Relaxed point defects in Ba3Zr2O7 (I4/mmm)

Each is one defect in a periodic cell, named by the atoms that it adds and removes. Nearby atoms may have rearranged, and its site needn't be the most stable one. Unless it was free, the lattice is the bulk crystal's, which may come from another functional.

One interstitial Cl atom (Ba27ClO63Zr18, net moment 1 μB), relaxed in r2SCAN with the lattice free:
109
Lattice="-12.6323 0 0 0 -12.6217 0.0355 18.9485 18.9016 10.9891" pbc="T T T"
Ba -8.413 -8.372 0.029
Zr -2.097 -2.078 1.849
O -2.097 -8.39 2.048
O -2.097 0.013 1.984
O -6.307 -8.38 2.113
O 2.113 -8.38 2.113
O -8.413 -6.305 2.114
Zr -6.311 -6.277 2.13
O -4.205 -6.263 2.101
Zr -2.097 -6.272 2.101
O 0.011 -6.263 2.101
Zr 2.117 -6.277 2.13
O -6.354 -4.172 2.083
O -2.097 -4.152 2.14
O 2.16 -4.172 2.083
O -8.413 -2.052 2.061
Zr -6.302 -2.074 2.11
O -4.177 -2.071 2.104
O -0.017 -2.071 2.104
Zr 2.108 -2.074 2.11
O -6.316 0.037 2.088
O 2.122 0.037 2.088
Zr -6.322 2.149 2.093
O -4.211 2.137 2.097
Zr -2.097 2.119 2.095
O 0.017 2.137 2.097
Zr 2.128 2.149 2.093
O -8.413 2.157 2.1
Ba -4.274 -4.22 4.134
Ba 0.08 -4.22 4.134
Ba 4.219 -4.169 4.083
Ba 4.219 0.013 4.069
Ba -4.356 0.159 4.07
Ba 0.161 0.159 4.07
Ba -4.185 4.236 4.056
Ba -0.009 4.236 4.056
Ba 4.219 4.24 4.057
O 2.147 -2.045 4.208
O 6.291 -2.045 4.208
O -2.097 2.131 4.197
O 2.116 2.122 4.212
O 6.322 2.122 4.212
O -2.097 6.07 4.159
O 2.119 6.346 4.197
O 6.319 6.346 4.197
Cl -2.097 -1.77 4.446
O -2.097 8.14 5.298
O 4.219 4.193 6.707
O 0.081 0.026 6.795
O 4.219 0.006 6.773
O 8.357 0.026 6.795
O -0.014 4.161 6.765
O 8.452 4.161 6.765
O 4.219 8.401 6.775
Ba 2.104 2.09 6.903
Ba 6.334 2.09 6.903
Ba 10.535 2.067 6.894
Ba 10.535 6.237 6.891
Ba 2.116 6.341 6.889
Ba 6.322 6.341 6.889
O 0.346 8.456 6.851
O 8.092 8.456 6.851
Ba 2.113 10.51 6.883
Ba 6.325 10.51 6.883
Ba 10.535 10.387 7.18
Zr 4.219 4.199 8.757
O 6.318 4.186 8.847
O 14.752 4.186 8.847
O 10.535 8.357 8.829
Zr 4.219 12.617 8.823
Zr 8.42 12.615 8.844
Zr 12.651 12.615 8.844
O 4.219 14.719 8.817
Zr 8.428 4.187 8.858
O 10.535 4.154 8.941
Zr 12.643 4.187 8.858
O 4.219 6.292 8.864
O 8.415 6.289 8.885
O 12.655 6.289 8.885
Zr 4.219 8.41 8.88
Zr 8.387 8.381 8.872
Zr 12.684 8.381 8.872
O 4.219 10.514 8.869
O 8.451 10.505 8.921
O 12.62 10.505 8.921
O 6.32 12.608 8.897
O 10.535 12.613 8.85
O 14.751 12.608 8.897
O 8.413 14.711 8.884
O 12.657 14.711 8.884
O 6.299 8.392 9.031
O 14.771 8.392 9.031
Ba 6.368 14.681 10.94
Ba 14.702 14.681 10.94
O 16.851 16.78 10.884
Ba 6.352 6.337 10.977
Ba 10.535 6.292 10.993
Ba 14.719 6.337 10.977
O 8.449 8.394 11.014
O 12.621 8.394 11.014
O 16.851 8.413 11.011
Ba 6.31 10.512 10.992
Ba 14.76 10.512 10.992
O 8.434 12.629 10.988
O 12.636 12.629 10.988
O 16.851 12.646 10.981
Ba 10.535 14.726 10.975
O 8.388 16.833 10.967
O 12.683 16.833 10.967
